Relaxed structures from a DFT study of As on C's site at the single Shockley stacking fault (3,1) on (0001) in SiC (P63mc); 4H polytype

They can include metastable forms, forms that only their symmetry keeps from distorting, and reference structures, such as a clean host or a free molecule. Many lattices were held, and may come from another functional. Learned potentials proposed many of the starting structures, and made any amorphous part.

A periodic cell with the fault and a point defect at one site (1 As, 143 C and 144 Si atoms, charge +1), relaxed in r2SCAN:
288
Lattice="9.2277 -5.3276 0 0 10.6552 0 -1.538 -0.8879 30.2142" pbc="T T T"
Si 7.689 -2.665 0.005
Si 3.076 -0.002 0.005
Si 6.151 -0.001 0.005
Si 1.538 2.662 0.005
Si 4.614 2.662 0.005
Si 7.689 2.662 0.005
Si 0 5.326 0.006
Si 3.076 5.326 0.005
Si 6.152 5.326 0.005
Si 1.538 7.99 0.005
Si 4.614 7.99 0.006
Si 0 10.654 0.006
C 4.613 -2.665 1.895
C 7.689 -2.665 1.895
C 0 -0.001 1.895
C 3.075 -0.001 1.895
C 6.151 -0.001 1.895
C 1.537 2.663 1.895
C 4.613 2.663 1.895
C 7.689 2.663 1.895
C -0.001 5.327 1.895
C 3.075 5.326 1.895
C 6.151 5.326 1.895
C 1.537 7.99 1.895
Si 7.689 -4.441 2.515
Si 3.075 -1.777 2.515
Si 6.151 -1.777 2.515
Si 1.537 0.887 2.515
Si 4.613 0.887 2.515
Si 7.689 0.887 2.515
Si -0.001 3.551 2.515
Si 3.075 3.55 2.515
Si 6.151 3.551 2.515
Si 1.537 6.214 2.515
Si 4.613 6.214 2.515
Si -0.001 8.878 2.515
C 7.688 -4.441 4.4
C 3.074 -1.777 4.401
C 6.15 -1.777 4.4
C 1.536 0.887 4.401
C 4.612 0.887 4.401
C 7.688 0.887 4.4
C -0.002 3.551 4.401
C 3.074 3.551 4.401
C 6.15 3.551 4.401
C 1.536 6.214 4.4
C 4.612 6.214 4.4
C -0.002 8.879 4.4
Si 6.15 -3.553 5.025
Si 1.536 -0.889 5.026
Si 4.612 -0.889 5.026
Si 7.688 -0.889 5.026
Si -0.002 1.775 5.026
Si 3.074 1.775 5.026
Si 6.15 1.775 5.026
Si 1.536 4.439 5.026
Si 4.612 4.439 5.026
Si 7.688 4.439 5.026
Si -0.002 7.103 5.025
Si 3.074 7.102 5.026
C 6.15 -3.552 6.917
C 1.536 -0.889 6.92
C 4.613 -0.889 6.92
C 7.688 -0.888 6.919
C -0.002 1.776 6.92
C 3.074 1.775 6.921
C 6.151 1.776 6.92
C 1.536 4.44 6.92
C 4.613 4.44 6.92
C 7.689 4.439 6.92
C -0.002 7.103 6.917
C 3.074 7.103 6.919
Si 7.687 -4.44 7.535
Si 3.074 -1.777 7.536
Si 6.151 -1.778 7.535
Si 1.536 0.887 7.535
Si 4.613 0.887 7.535
Si 7.69 0.888 7.535
Si -0.002 3.552 7.536
Si 3.075 3.552 7.535
Si 6.151 3.552 7.536
Si 1.535 6.216 7.535
Si 4.614 6.216 7.535
Si -0.002 8.877 7.535
C 7.686 -4.439 9.424
C 3.076 -1.777 9.427
C 6.153 -1.779 9.424
C 1.535 0.887 9.426
C 4.616 0.887 9.426
C 7.693 0.889 9.424
C -0.002 3.553 9.427
C 3.076 3.555 9.426
C 6.153 3.553 9.427
C 1.536 6.219 9.424
C 4.616 6.219 9.424
C -0.002 8.877 9.424
Si -0.008 -0.004 10.04
Si 3.076 -0.002 10.043
Si 6.16 -0.004 10.04
Si 1.536 2.666 10.043
Si 4.616 2.666 10.043
Si 3.076 5.337 10.04
Si 4.615 -2.662 10.051
Si 7.69 -2.665 10.051
Si 7.689 2.663 10.051
Si 0.002 5.329 10.051
Si 6.15 5.328 10.051
Si 1.537 7.993 10.051
C -0.015 -0.008 11.931
C 3.078 -0.001 11.942
C 6.171 -0.008 11.931
C 1.538 2.666 11.942
C 4.617 2.666 11.942
C 3.078 5.349 11.931
C 4.617 -2.659 11.952
C 7.693 -2.666 11.952
C 7.69 2.662 11.952
C 0.005 5.329 11.952
C 6.15 5.329 11.952
C 1.538 7.996 11.952
Si 1.515 0.875 12.522
Si 4.641 0.875 12.522
Si 3.078 3.582 12.522
Si 7.688 -4.441 12.568
Si 3.078 -1.775 12.568
Si 6.158 -1.777 12.568
Si 7.696 0.887 12.568
Si 0.001 3.554 12.568
Si 6.154 3.554 12.568
Si 1.54 6.222 12.568
Si 4.615 6.222 12.568
Si -0.003 8.879 12.568
C 1.507 0.87 14.409
C 4.651 0.87 14.409
C 3.079 3.593 14.409
C 7.69 -4.44 14.466
C 3.079 -1.777 14.468
C 6.158 -1.775 14.466
C 7.695 0.887 14.466
C 0.001 3.555 14.468
C 6.157 3.555 14.468
C 1.542 6.22 14.466
C 4.616 6.22 14.466
C 0 8.88 14.466
Si 3.079 1.778 14.773
Si 6.155 -3.55 15.088
Si 1.54 -0.899 15.084
Si 4.618 -0.899 15.084
Si 7.689 -0.884 15.096
Si -0.009 1.783 15.084
Si 6.166 1.783 15.084
Si 1.53 4.449 15.084
Si 4.627 4.449 15.084
Si 7.696 4.443 15.096
Si 0.003 7.105 15.088
Si 3.079 7.101 15.096
C 6.154 -3.551 16.981
C 1.51 -0.941 16.99
C 4.646 -0.941 16.99
C 7.685 -0.883 16.993
C -0.06 1.778 16.99
As 3.079 1.777 16.968
C 6.216 1.778 16.99
C 7.7 4.445 16.993
C 1.509 4.493 16.99
C 4.648 4.493 16.99
C 0.003 7.104 16.981
C 3.078 7.096 16.993
Si 4.632 -2.703 17.628
Si 7.649 -2.656 17.628
Si 0 0 17.641
Si 6.157 -0.001 17.641
Si 7.735 2.672 17.628
Si 3.079 5.332 17.641
Si -0.025 5.362 17.628
Si 6.181 5.362 17.628
Si 1.525 7.952 17.628
Si 3.078 -0.282 17.727
Si 1.296 2.806 17.726
Si 4.861 2.806 17.727
C 4.618 -2.671 19.524
C 7.684 -2.661 19.523
C 0.007 0.003 19.532
C 6.149 0.003 19.532
C 7.7 2.666 19.524
C -0.004 5.333 19.523
C 3.078 5.323 19.532
C 6.16 5.333 19.524
C 1.538 7.984 19.523
C 3.078 -0.04 19.57
C 1.506 2.684 19.57
C 4.651 2.684 19.571
Si 3.078 1.776 20.15
Si 6.154 -3.552 20.168
Si 1.526 -0.905 20.188
Si 4.63 -0.905 20.188
Si 7.69 -0.887 20.165
Si -0.019 1.772 20.188
Si 6.176 1.772 20.188
Si 7.694 4.441 20.165
Si 1.532 4.46 20.188
Si 4.624 4.46 20.188
Si 0.002 7.104 20.168
Si 3.078 7.102 20.165
C 3.077 1.775 22.038
C 6.153 -3.553 22.054
C 1.533 -0.893 22.064
C 4.621 -0.893 22.064
C 7.693 -0.89 22.052
C -0.006 1.771 22.064
C 6.16 1.771 22.064
C 1.539 4.446 22.064
C 4.615 4.446 22.064
C 7.689 4.438 22.052
C 0.001 7.102 22.054
C 3.077 7.105 22.052
Si 4.616 -2.668 22.688
Si 7.688 -2.664 22.688
Si -0.004 -0.004 22.691
Si 3.077 -0.002 22.681
Si 6.158 -0.004 22.691
Si 1.538 2.664 22.681
Si 4.616 2.664 22.681
Si 7.694 2.664 22.688
Si -0.001 5.329 22.688
Si 3.077 5.332 22.691
Si 6.155 5.329 22.688
Si 1.538 7.987 22.688
C 4.614 -2.667 24.565
C 7.689 -2.665 24.565
C -0.001 -0.002 24.567
C 3.076 -0.001 24.56
C 6.153 -0.002 24.567
C 1.539 2.662 24.56
C 4.613 2.662 24.56
C 7.691 2.663 24.565
C -0.001 5.327 24.565
C 3.076 5.328 24.567
C 6.153 5.327 24.565
C 1.538 7.988 24.565
Si 7.69 -4.441 25.2
Si 3.076 -1.777 25.196
Si 6.152 -1.778 25.2
Si 1.538 0.886 25.196
Si 4.614 0.886 25.196
Si 7.69 0.887 25.2
Si 0 3.55 25.196
Si 3.076 3.55 25.196
Si 6.152 3.55 25.196
Si 1.538 6.214 25.2
Si 4.614 6.214 25.2
Si 0 8.877 25.2
C 7.69 -4.441 27.085
C 3.076 -1.777 27.083
C 6.152 -1.778 27.085
C 1.538 0.886 27.083
C 4.614 0.886 27.083
C 7.69 0.886 27.085
C 0 3.55 27.083
C 3.076 3.55 27.083
C 6.151 3.55 27.083
C 1.538 6.214 27.085
C 4.614 6.214 27.085
C 0 8.878 27.085
Si 4.614 -2.665 27.709
Si 7.69 -2.665 27.709
Si 0 -0.002 27.709
Si 3.076 -0.001 27.708
Si 6.152 -0.002 27.709
Si 1.538 2.662 27.708
Si 4.614 2.662 27.708
Si 7.69 2.662 27.709
Si 0 5.326 27.709
Si 3.076 5.326 27.709
Si 6.152 5.326 27.709
Si 1.538 7.99 27.709
C 4.613 -2.665 29.59
C 7.69 -2.665 29.591
C 0 -0.001 29.59
C 3.076 -0.001 29.59
C 6.151 -0.001 29.59
C 1.538 2.662 29.59
C 4.614 2.662 29.59
C 7.689 2.662 29.59
C 0 5.326 29.59
C 3.076 5.326 29.59
C 6.152 5.326 29.59
C 1.538 7.99 29.591

A periodic cell with the fault and a point defect at one site (1 As, 143 C and 144 Si atoms, charge +1), relaxed in r2SCAN:
288
Lattice="9.2277 -5.3276 0 0 10.6552 0 -1.538 -0.8879 30.2142" pbc="T T T"
Si 4.614 -2.664 -0.001
Si 7.69 -2.664 -0.001
Si 0.001 0 -0.001
Si 3.077 0 -0.001
Si 6.152 0 -0.001
Si 1.539 2.664 -0.001
Si 4.614 2.664 -0.001
Si 7.691 2.664 -0.001
Si 0.001 5.328 -0.001
Si 3.076 5.327 -0.001
Si 6.153 5.328 -0.001
Si 1.538 7.991 -0.001
C 4.613 -2.664 1.891
C 7.689 -2.665 1.891
C 0 -0.001 1.891
C 3.076 -0.001 1.892
C 6.151 -0.001 1.891
C 1.538 2.663 1.892
C 4.614 2.663 1.891
C 7.69 2.663 1.891
C 0 5.327 1.891
C 3.075 5.327 1.891
C 6.152 5.327 1.891
C 1.538 7.991 1.891
Si 7.689 -4.44 2.509
Si 3.075 -1.777 2.509
Si 6.151 -1.776 2.508
Si 1.537 0.887 2.509
Si 4.613 0.887 2.509
Si 7.689 0.887 2.508
Si -0.001 3.551 2.509
Si 3.076 3.551 2.509
Si 6.152 3.551 2.508
Si 1.537 6.214 2.508
Si 4.613 6.215 2.508
Si 0 8.878 2.509
C 7.687 -4.441 4.398
C 3.074 -1.778 4.397
C 6.149 -1.777 4.396
C 1.536 0.886 4.397
C 4.613 0.887 4.398
C 7.688 0.886 4.395
C -0.003 3.55 4.397
C 3.075 3.55 4.398
C 6.151 3.55 4.395
C 1.536 6.213 4.396
C 4.612 6.214 4.395
C -0.002 8.877 4.398
Si 6.148 -3.552 5.019
Si 1.536 -0.89 5.02
Si 4.612 -0.89 5.02
Si 7.686 -0.889 5.019
Si -0.002 1.774 5.02
Si 3.074 1.774 5.02
Si 6.151 1.775 5.019
Si 1.536 4.438 5.02
Si 4.614 4.439 5.019
Si 7.688 4.438 5.02
Si -0.002 7.1 5.019
Si 3.074 7.1 5.019
C 6.146 -3.551 6.915
C 1.536 -0.891 6.917
C 4.611 -0.89 6.916
C 7.684 -0.888 6.914
C -0.003 1.774 6.917
C 3.075 1.774 6.917
C 6.153 1.776 6.914
C 1.536 4.437 6.916
C 4.615 4.439 6.914
C 7.688 4.438 6.916
C -0.002 7.097 6.914
C 3.073 7.097 6.915
Si 7.682 -4.439 7.525
Si 3.075 -1.784 7.525
Si 6.148 -1.777 7.534
Si 1.536 0.886 7.529
Si 4.617 0.888 7.525
Si 7.688 0.886 7.533
Si -0.007 3.553 7.525
Si 3.079 3.553 7.525
Si 6.151 3.55 7.533
Si 1.536 6.212 7.534
Si 4.612 6.214 7.534
Si -0.003 8.871 7.525
C 7.677 -4.437 9.414
C 3.077 -1.789 9.414
C 6.15 -1.777 9.429
C 1.537 0.886 9.434
C 4.624 0.89 9.414
C 7.688 0.886 9.428
C -0.01 3.558 9.414
C 3.084 3.558 9.414
C 6.151 3.55 9.428
C 1.537 6.213 9.429
C 4.613 6.214 9.428
C -0.003 8.866 9.414
Si 7.687 -2.664 10.049
Si -0.03 -0.018 10.009
Si 3.103 -0.018 10.01
Si 1.537 2.695 10.009
Si 4.615 2.663 10.049
Si 1.537 7.988 10.049
Si 4.615 -2.668 10.053
Si 6.155 -0.002 10.053
Si 7.686 2.659 10.053
Si -0.002 5.33 10.053
Si 3.076 5.33 10.053
Si 6.147 5.325 10.053
C -0.036 -0.022 11.9
C 3.112 -0.022 11.9
C 1.538 2.704 11.9
C 4.615 -2.667 11.955
C 7.687 -2.663 11.954
C 6.154 -0.001 11.955
C 4.616 2.664 11.954
C 7.688 2.661 11.955
C -0.001 5.329 11.955
C 3.077 5.329 11.955
C 6.149 5.327 11.955
C 1.538 7.988 11.954
Si 1.538 0.887 12.245
Si 7.678 -4.435 12.572
Si 3.076 -1.79 12.572
Si 6.148 -1.775 12.58
Si 4.626 0.893 12.572
Si 7.69 0.887 12.578
Si -0.011 3.558 12.572
Si 3.087 3.558 12.572
Si 6.156 3.553 12.58
Si 1.538 6.21 12.58
Si 4.614 6.215 12.578
Si 0 8.865 12.572
C 7.629 -4.438 14.476
C 3.106 -1.831 14.476
C 6.146 -1.772 14.476
As 1.539 0.888 14.45
C 4.677 0.89 14.476
C 7.691 0.888 14.472
C -0.032 3.604 14.476
C 3.11 3.604 14.476
C 6.16 3.555 14.475
C 1.539 6.207 14.476
C 4.615 6.215 14.472
C -0.028 8.824 14.476
Si 6.111 -3.542 15.11
Si 4.619 -0.89 15.117
Si 7.662 -0.857 15.11
Si 6.195 1.785 15.11
Si 1.539 4.444 15.117
Si 7.687 4.437 15.117
Si 4.644 4.471 15.11
Si -0.011 7.062 15.11
Si 3.09 7.062 15.11
Si 1.539 -1.168 15.208
Si -0.241 1.915 15.208
Si 3.319 1.916 15.208
C 6.146 -3.546 17.001
C 1.54 -0.926 17.049
C 4.615 -0.887 17
C 7.683 -0.884 17.001
C -0.031 1.795 17.049
C 3.11 1.795 17.049
C 6.161 1.782 17.001
C 1.54 4.439 17
C 4.625 4.444 17.001
C 7.693 4.441 17
C 0.003 7.094 17.001
C 3.077 7.094 17.001
Si 4.609 -2.665 17.642
Si -0.007 -0.005 17.646
Si 3.087 -0.005 17.646
Si 6.152 0.007 17.641
Si 1.54 2.675 17.646
Si 7.699 2.663 17.642
Si -0.003 5.323 17.641
Si 3.083 5.323 17.641
Si 6.156 5.335 17.641
Si 7.663 -2.647 17.676
Si 4.645 2.681 17.675
Si 1.54 7.958 17.676
C 4.612 -2.663 19.528
C 7.681 -2.657 19.547
C 0.003 0.001 19.529
C 3.078 0.001 19.529
C 6.152 0.004 19.528
C 1.54 2.664 19.529
C 4.627 2.671 19.547
C 7.696 2.665 19.528
C 0 5.325 19.528
C 3.08 5.325 19.528
C 6.156 5.332 19.528
C 1.54 7.979 19.547
Si 6.148 -3.55 20.171
Si 1.54 -0.89 20.165
Si 4.616 -0.887 20.165
Si 7.688 -0.883 20.171
Si 0 1.778 20.165
Si 3.081 1.778 20.165
Si 6.16 1.778 20.171
Si 1.54 4.44 20.165
Si 4.62 4.445 20.171
Si 7.692 4.441 20.165
Si 0 7.098 20.171
Si 3.08 7.099 20.171
C 1.54 -0.888 22.05
C 0.001 1.777 22.05
C 3.078 1.777 22.05
C 6.151 -3.552 22.054
C 4.616 -0.888 22.05
C 7.691 -0.885 22.054
C 6.156 1.776 22.054
C 1.54 4.44 22.05
C 4.616 4.442 22.054
C 7.691 4.44 22.05
C 0 7.102 22.054
C 3.079 7.102 22.054
Si 4.615 -2.663 22.681
Si 7.691 -2.663 22.678
Si 0.002 0 22.677
Si 3.078 0 22.677
Si 6.153 0.001 22.681
Si 1.54 2.664 22.677
Si 4.616 2.665 22.678
Si 7.692 2.664 22.681
Si 0.002 5.328 22.681
Si 3.078 5.328 22.681
Si 6.154 5.328 22.681
Si 1.54 7.991 22.678
C 4.615 -2.663 24.56
C 7.691 -2.663 24.559
C 0.001 0.001 24.558
C 3.077 0 24.558
C 6.153 0 24.56
C 1.539 2.664 24.558
C 4.615 2.664 24.559
C 7.691 2.665 24.56
C 0.002 5.328 24.56
C 3.077 5.328 24.56
C 6.154 5.328 24.56
C 1.539 7.992 24.559
Si 7.692 -4.439 25.191
Si 3.077 -1.775 25.191
Si 6.153 -1.775 25.191
Si 1.54 0.889 25.19
Si 4.615 0.889 25.191
Si 7.691 0.889 25.191
Si 0.002 3.552 25.191
Si 3.077 3.552 25.191
Si 6.153 3.552 25.191
Si 1.539 6.216 25.191
Si 4.615 6.216 25.191
Si 0.002 8.88 25.191
C 7.691 -4.439 27.079
C 3.077 -1.775 27.079
C 6.153 -1.776 27.079
C 1.539 0.888 27.078
C 4.615 0.888 27.079
C 7.691 0.888 27.079
C 0.001 3.552 27.079
C 3.077 3.552 27.079
C 6.153 3.552 27.079
C 1.539 6.216 27.079
C 4.615 6.216 27.079
C 0.001 8.88 27.079
Si 4.615 -2.663 27.701
Si 7.691 -2.664 27.702
Si 0.001 0 27.701
Si 3.077 0 27.701
Si 6.153 0 27.702
Si 1.539 2.664 27.701
Si 4.615 2.664 27.702
Si 7.691 2.664 27.701
Si 0.001 5.328 27.701
Si 3.077 5.328 27.702
Si 6.153 5.328 27.701
Si 1.539 7.992 27.702
C 4.614 -2.664 29.586
C 7.69 -2.664 29.586
C 0.001 0 29.586
C 3.077 0 29.586
C 6.152 0 29.586
C 1.539 2.664 29.586
C 4.615 2.664 29.586
C 7.691 2.664 29.586
C 0.001 5.328 29.586
C 3.077 5.328 29.586
C 6.153 5.328 29.586
C 1.539 7.992 29.586

A periodic cell with the fault and a point defect at one site (1 As, 143 C and 144 Si atoms, charge +1), relaxed in r2SCAN:
288
Lattice="9.2277 -5.3276 0 0 10.6552 0 -1.538 -0.8879 30.2142" pbc="T T T"
Si 4.614 -2.664 0.013
Si 7.69 -2.665 0.012
Si 0 -0.001 0.012
Si 3.076 -0.001 0.012
Si 6.152 0 0.013
Si 1.538 2.663 0.012
Si 4.614 2.663 0.013
Si 7.69 2.663 0.013
Si 0 5.326 0.013
Si 3.076 5.326 0.013
Si 6.152 5.327 0.013
Si 1.538 7.991 0.012
C 4.614 -2.664 1.901
C 7.69 -2.665 1.9
C 0.001 -0.001 1.9
C 3.076 -0.001 1.9
C 6.152 -0.001 1.901
C 1.539 2.663 1.9
C 4.614 2.663 1.9
C 7.691 2.663 1.901
C 0.001 5.327 1.9
C 3.076 5.327 1.901
C 6.153 5.327 1.901
C 1.538 7.991 1.9
Si 7.69 -4.44 2.523
Si 3.076 -1.776 2.522
Si 6.152 -1.777 2.523
Si 1.538 0.887 2.522
Si 4.614 0.887 2.523
Si 7.69 0.887 2.522
Si 0.001 3.551 2.522
Si 3.076 3.551 2.523
Si 6.152 3.551 2.522
Si 1.538 6.215 2.523
Si 4.614 6.215 2.523
Si 0.001 8.879 2.523
C 7.69 -4.44 4.406
C 3.076 -1.777 4.406
C 6.152 -1.777 4.406
C 1.538 0.887 4.406
C 4.614 0.887 4.406
C 7.69 0.887 4.406
C 0.001 3.551 4.406
C 3.076 3.551 4.406
C 6.152 3.551 4.406
C 1.538 6.215 4.406
C 4.614 6.215 4.406
C 0.001 8.879 4.406
Si 6.152 -3.553 5.033
Si 1.538 -0.889 5.033
Si 4.614 -0.889 5.033
Si 7.69 -0.889 5.033
Si 0 1.775 5.033
Si 3.076 1.775 5.033
Si 6.152 1.775 5.033
Si 1.538 4.439 5.033
Si 4.614 4.439 5.033
Si 7.69 4.439 5.034
Si 0 7.103 5.033
Si 3.076 7.103 5.033
C 6.152 -3.553 6.925
C 1.538 -0.889 6.925
C 4.614 -0.889 6.924
C 7.69 -0.889 6.924
C 0 1.775 6.925
C 3.076 1.775 6.925
C 6.152 1.775 6.924
C 1.538 4.439 6.924
C 4.614 4.438 6.924
C 7.69 4.438 6.925
C 0 7.102 6.925
C 3.076 7.102 6.924
Si 7.69 -4.441 7.543
Si 3.076 -1.777 7.543
Si 6.152 -1.777 7.542
Si 1.538 0.887 7.543
Si 4.614 0.886 7.542
Si 7.689 0.887 7.543
Si 0 3.551 7.543
Si 3.076 3.551 7.542
Si 6.151 3.55 7.543
Si 1.539 6.214 7.542
Si 4.614 6.214 7.542
Si 0 8.878 7.543
C 7.69 -4.44 9.431
C 3.078 -1.778 9.431
C 6.153 -1.776 9.43
C 1.539 0.887 9.43
C 4.615 0.886 9.43
C 7.689 0.887 9.43
C 6.151 3.55 9.431
C 0 3.552 9.431
C 3.076 3.552 9.43
C 1.539 6.215 9.43
C 4.614 6.214 9.43
C 0 8.878 9.431
Si 4.617 -2.666 10.053
Si 7.69 -2.664 10.053
Si 0.001 -0.001 10.052
Si 3.078 -0.001 10.053
Si 6.152 -0.001 10.057
Si 1.539 2.664 10.053
Si 4.612 2.661 10.053
Si 7.689 2.662 10.053
Si 0.001 5.33 10.053
Si 3.077 5.327 10.057
Si 6.151 5.326 10.053
Si 1.539 7.99 10.053
C 4.621 -2.668 11.948
C 7.692 -2.662 11.948
C 0.001 0 11.948
C 3.079 -0.002 11.948
C 1.538 2.666 11.948
C 4.609 2.66 11.948
C 7.689 2.663 11.948
C 0.001 5.334 11.948
C 6.151 5.325 11.948
C 1.542 7.991 11.948
C 6.153 0 11.955
C 3.077 5.327 11.955
Si 7.689 -4.439 12.557
Si 3.085 -1.781 12.555
Si 6.155 -1.777 12.569
Si 1.541 0.889 12.557
Si 4.613 0.886 12.569
Si 7.691 0.89 12.569
Si 6.145 3.547 12.555
Si 0.001 3.561 12.555
Si 3.075 3.55 12.569
Si 1.54 6.217 12.569
Si 4.617 6.214 12.569
Si 0.001 8.877 12.557
C 7.69 -4.439 14.45
C 3.095 -1.786 14.442
C 1.541 0.889 14.45
C 6.136 3.542 14.442
C 0.002 3.572 14.442
C 6.158 -1.777 14.466
C 4.612 0.885 14.466
C 7.691 0.893 14.466
C 3.073 3.55 14.466
C 1.541 6.22 14.466
C 4.619 6.212 14.466
C 0.002 8.878 14.45
Si 1.564 -0.902 15.033
Si 0.002 1.804 15.033
Si 7.667 4.425 15.033
Si 6.156 -3.553 15.085
Si 4.62 -0.892 15.081
Si 7.693 -0.882 15.081
Si 3.075 1.774 15.085
Si 6.148 1.774 15.081
Si 1.539 4.446 15.081
Si 4.611 4.436 15.081
Si 0.002 7.106 15.085
Si 3.083 7.101 15.081
C 1.572 -0.907 16.917
C 0.001 1.814 16.917
C 7.658 4.42 16.917
C 6.158 -3.555 16.989
C 4.619 -0.894 16.978
C 7.694 -0.881 16.979
C 3.072 1.773 16.989
C 6.146 1.775 16.979
C 1.536 4.446 16.979
C 4.611 4.434 16.978
C 0.001 7.109 16.989
C 3.084 7.103 16.978
Si 0.001 0 17.29
Si 4.62 -2.666 17.615
Si 7.691 -2.652 17.602
Si 3.087 -0.006 17.602
Si 6.153 0 17.605
Si 1.54 2.675 17.602
Si 4.61 2.661 17.614
Si 7.681 2.657 17.602
Si 0.001 5.333 17.615
Si 3.077 5.327 17.605
Si 6.143 5.322 17.602
Si 1.549 7.985 17.602
C 4.624 -2.67 19.517
C 7.665 -2.608 19.513
As 0 -0.001 19.494
C 3.138 -0.007 19.513
C 6.152 -0.001 19.503
C 7.654 2.614 19.513
C 1.563 2.72 19.513
C 4.604 2.657 19.516
C 0.001 5.338 19.517
C 3.076 5.327 19.503
C 6.091 5.32 19.513
C 1.575 7.941 19.513
Si 6.122 1.742 20.15
Si 4.571 4.43 20.15
Si 6.154 -3.553 20.16
Si 4.658 -0.897 20.15
Si 7.676 -0.846 20.15
Si 3.075 1.774 20.16
Si 1.552 4.481 20.15
Si 0 7.104 20.16
Si 3.106 7.07 20.15
Si 1.784 -1.03 20.253
Si 0.001 2.059 20.253
Si 7.445 4.297 20.253
C 4.622 -0.892 22.046
C 7.688 -0.88 22.046
C 6.145 1.769 22.046
C 1.539 4.448 22.046
C 4.605 4.436 22.046
C 3.082 7.096 22.046
C 6.157 -3.556 22.052
C 1.572 -0.909 22.095
C 0 1.815 22.096
C 3.07 1.771 22.053
C 7.655 4.419 22.096
C 0 7.109 22.052
Si 4.617 -2.667 22.682
Si 7.676 -2.647 22.705
Si 0 -0.001 22.671
Si 3.098 0.002 22.706
Si 6.151 -0.001 22.686
Si 7.681 2.642 22.705
Si 1.552 2.681 22.706
Si 4.611 2.661 22.682
Si 0 5.33 22.682
Si 3.075 5.327 22.686
Si 6.129 5.33 22.705
Si 1.546 7.969 22.705
C 4.613 -2.665 24.563
C 7.683 -2.66 24.575
C -0.001 -0.001 24.552
C 3.082 0.001 24.575
C 6.151 -0.001 24.566
C 1.543 2.668 24.575
C 4.614 2.663 24.563
C 7.687 2.655 24.575
C -0.001 5.326 24.563
C 3.075 5.327 24.566
C 6.144 5.329 24.575
C 1.539 7.983 24.575
Si 7.687 -4.44 25.2
Si 3.077 -1.778 25.205
Si 6.146 -1.775 25.207
Si 1.539 0.888 25.2
Si 4.618 0.89 25.207
Si 7.689 0.881 25.207
Si 6.149 3.55 25.204
Si -0.001 3.553 25.204
Si 3.08 3.553 25.207
Si 1.537 6.209 25.207
Si 4.609 6.218 25.207
Si -0.001 8.876 25.2
C 7.69 -4.441 27.085
C 3.076 -1.777 27.088
C 6.149 -1.776 27.091
C 1.537 0.887 27.085
C 4.616 0.889 27.091
C 7.69 0.885 27.091
C 0 3.551 27.088
C 3.078 3.552 27.091
C 6.151 3.551 27.088
C 1.537 6.212 27.091
C 4.612 6.216 27.091
C 0 8.879 27.085
Si 4.613 -2.664 27.718
Si 7.689 -2.664 27.714
Si 0 -0.001 27.714
Si 3.076 0 27.714
Si 6.152 -0.001 27.718
Si 1.538 2.663 27.714
Si 4.615 2.664 27.718
Si 7.69 2.663 27.714
Si 0 5.326 27.718
Si 3.076 5.327 27.718
Si 6.151 5.327 27.714
Si 1.538 7.99 27.714
C 4.614 -2.664 29.597
C 7.69 -2.665 29.594
C 0 -0.001 29.594
C 3.076 0 29.594
C 6.152 -0.001 29.597
C 1.538 2.663 29.594
C 4.615 2.663 29.597
C 7.69 2.663 29.594
C 0 5.326 29.597
C 3.076 5.327 29.597
C 6.152 5.327 29.594
C 1.538 7.991 29.594
